Relaxed structures: P-3m1 PtSe2(0001) on Pm-3m ScAl3(111)

7 cells of PtSe2(0001) on 3 of ScAl3(111), with [5-4-10] along [1-21]; the film is strained by +1.2% and +1.2% in the plane and −1.9% along its normal. The learned potential PET-MAD placed the film on the substrate, for up to three pairs of terminations. DFT then relaxed up to 6 Å on each side of the interface, with the rest of the substrate held and the rest of the film rigid, and the same atoms of each slab alone.

The interface (45 Al, 21 Pt, 15 Sc and 42 Se atoms), relaxed in r2SCAN+rVV10:
123
Lattice="0 9.9926 0 -8.6538 -4.9963 0 0 0 38.4" pbc="T T F"
Al -7.195 -4.149 6.807
Al -5.771 -1.688 6.808
Al -7.231 0.847 6.809
Al -4.311 0.848 6.807
Al -1.462 0.847 6.809
Al -2.887 3.308 6.808
Al -4.347 5.843 6.809
Al -1.426 5.844 6.807
Al -0.002 8.304 6.808
Sc -2.889 -1.661 6.894
Sc -5.774 3.335 6.894
Sc -0.005 3.335 6.894
Al -7.203 -2.502 9.21
Al -4.34 -2.502 9.209
Al -2.888 0.013 9.208
Al -7.224 2.494 9.209
Al -4.318 2.494 9.21
Al -1.455 2.494 9.209
Al -5.772 5.01 9.208
Al -0.003 5.01 9.208
Al -1.434 7.49 9.21
Sc -5.772 0.001 9.271
Sc -0.003 0.001 9.271
Sc -2.888 4.997 9.271
Sc -5.769 -3.331 11.589
Al -7.212 -0.833 11.589
Al -4.327 -0.833 11.589
Al -1.442 -0.833 11.589
Al -5.769 1.665 11.589
Sc -2.885 1.665 11.589
Al 0 1.665 11.589
Al -7.212 4.164 11.589
Al -4.327 4.164 11.589
Al -1.442 4.164 11.589
Al -2.885 6.662 11.589
Sc 0 6.662 11.589
Al -2.883 3.319 13.898
Al -4.326 5.845 13.903
Al -1.422 5.83 13.901
Sc -2.852 8.316 13.934
Al -7.215 -4.163 13.95
Al -5.762 -1.654 14.023
Al -7.192 0.823 14.011
Al -4.345 0.82 14.01
Al -1.428 0.819 13.959
Al -8.636 3.332 13.951
Sc -0.013 3.318 13.967
Sc -5.755 3.354 13.969
Sc -2.88 4.989 16.201
Al -7.172 -2.537 16.282
Al -2.874 0.01 16.293
Al -7.249 2.474 16.28
Al -4.26 2.51 16.312
Al -1.49 2.478 16.343
Al -0.036 5.035 16.312
Al -5.716 5.091 16.335
Al -1.392 7.429 16.299
Al -4.278 7.465 16.311
Sc -8.626 4.986 16.372
Sc -5.763 -0.006 16.58
Se -5.641 -2.066 18.572
Se -6.979 4.395 18.611
Se -1.89 8.668 18.606
Se -8.15 0.722 18.727
Se -4.391 1.546 18.678
Se -0.707 2.222 18.773
Se -3.156 5.066 18.843
Pt -6.055 0.066 19.992
Pt -7.299 -3.501 20.086
Pt -2.346 0.799 20.051
Pt -8.549 2.915 20.078
Pt -4.835 3.645 20.077
Pt -3.573 7.209 20.082
Pt -1.118 4.352 20.168
Se -7.653 -1.353 21.331
Se -3.997 -0.641 21.268
Se -0.306 0.044 21.332
Se -6.477 2.198 21.299
Se -5.267 5.803 21.327
Se -2.803 2.91 21.375
Se -1.504 6.519 21.372
Se -5.658 -2.071 23.817
Se -8.13 0.784 23.817
Se -4.421 1.498 23.817
Se -0.713 2.211 23.817
Se -6.894 4.353 23.817
Se -3.185 5.066 23.817
Se -1.949 8.635 23.817
Pt -7.306 -3.498 25.094
Pt -6.07 0.07 25.094
Pt -2.361 0.784 25.094
Pt -8.542 2.925 25.094
Pt -4.833 3.639 25.094
Pt -1.125 4.353 25.094
Pt -3.597 7.208 25.094
Se -7.718 -1.358 26.37
Se -4.009 -0.644 26.37
Se -0.3 0.07 26.37
Se -6.481 2.211 26.37
Se -2.772 2.925 26.37
Se -5.245 5.78 26.37
Se -1.536 6.493 26.37
Se -5.657 -2.074 29.046
Se -8.13 0.781 29.046
Se -4.421 1.495 29.046
Se -0.712 2.209 29.046
Se -6.893 4.35 29.046
Se -3.185 5.064 29.046
Se -1.948 8.633 29.046
Pt -7.306 -3.502 30.306
Pt -6.069 0.066 30.306
Pt -2.361 0.78 30.306
Pt -8.542 2.922 30.306
Pt -4.833 3.635 30.306
Pt -1.124 4.349 30.306
Pt -3.597 7.204 30.306
Se -7.717 -1.361 31.587
Se -4.008 -0.647 31.587
Se -0.299 0.067 31.587
Se -6.481 2.208 31.587
Se -2.772 2.921 31.587
Se -5.244 5.777 31.587
Se -1.536 6.49 31.587

The strained slab of P-3m1 PtSe2(0001) alone (21 Pt and 42 Se atoms), relaxed in r2SCAN+rVV10:
63
Lattice="0 9.9926 0 -8.6538 -4.9963 0 0 0 26.88" pbc="T T F"
Se -5.608 -2.071 6.951
Se -8.081 0.784 6.951
Se -4.372 1.498 6.951
Se -0.663 2.212 6.951
Se -6.845 4.353 6.951
Se -3.136 5.067 6.951
Se -1.899 8.636 6.951
Pt -7.256 -3.499 8.233
Pt -6.02 0.07 8.233
Pt -2.311 0.784 8.233
Pt -8.492 2.925 8.233
Pt -4.783 3.639 8.233
Pt -1.075 4.353 8.233
Pt -3.547 7.208 8.233
Se -7.67 -1.358 9.495
Se -3.961 -0.644 9.495
Se -0.252 0.07 9.495
Se -6.433 2.211 9.495
Se -2.724 2.925 9.495
Se -5.197 5.78 9.495
Se -1.488 6.493 9.495
Se -5.613 -2.068 12.159
Se -8.085 0.787 12.159
Se -4.377 1.501 12.159
Se -0.668 2.215 12.159
Se -6.849 4.356 12.159
Se -3.14 5.07 12.159
Se -1.904 8.639 12.159
Pt -7.261 -3.495 13.436
Pt -6.025 0.074 13.436
Pt -2.316 0.788 13.436
Pt -8.497 2.929 13.436
Pt -4.788 3.643 13.436
Pt -1.08 4.356 13.436
Pt -3.552 7.212 13.436
Se -7.673 -1.354 14.712
Se -3.964 -0.641 14.712
Se -0.255 0.073 14.712
Se -6.436 2.214 14.712
Se -2.728 2.928 14.712
Se -5.2 5.783 14.712
Se -1.491 6.497 14.712
Se -5.612 -2.07 17.388
Se -8.085 0.785 17.388
Se -4.376 1.499 17.388
Se -0.667 2.212 17.388
Se -6.849 4.354 17.388
Se -3.14 5.067 17.388
Se -1.904 8.636 17.388
Pt -7.261 -3.499 18.649
Pt -6.024 0.07 18.649
Pt -2.316 0.784 18.649
Pt -8.497 2.925 18.649
Pt -4.788 3.639 18.649
Pt -1.079 4.353 18.649
Pt -3.552 7.208 18.649
Se -7.672 -1.357 19.929
Se -3.963 -0.644 19.929
Se -0.255 0.07 19.929
Se -6.436 2.211 19.929
Se -2.727 2.925 19.929
Se -5.2 5.78 19.929
Se -1.491 6.494 19.929
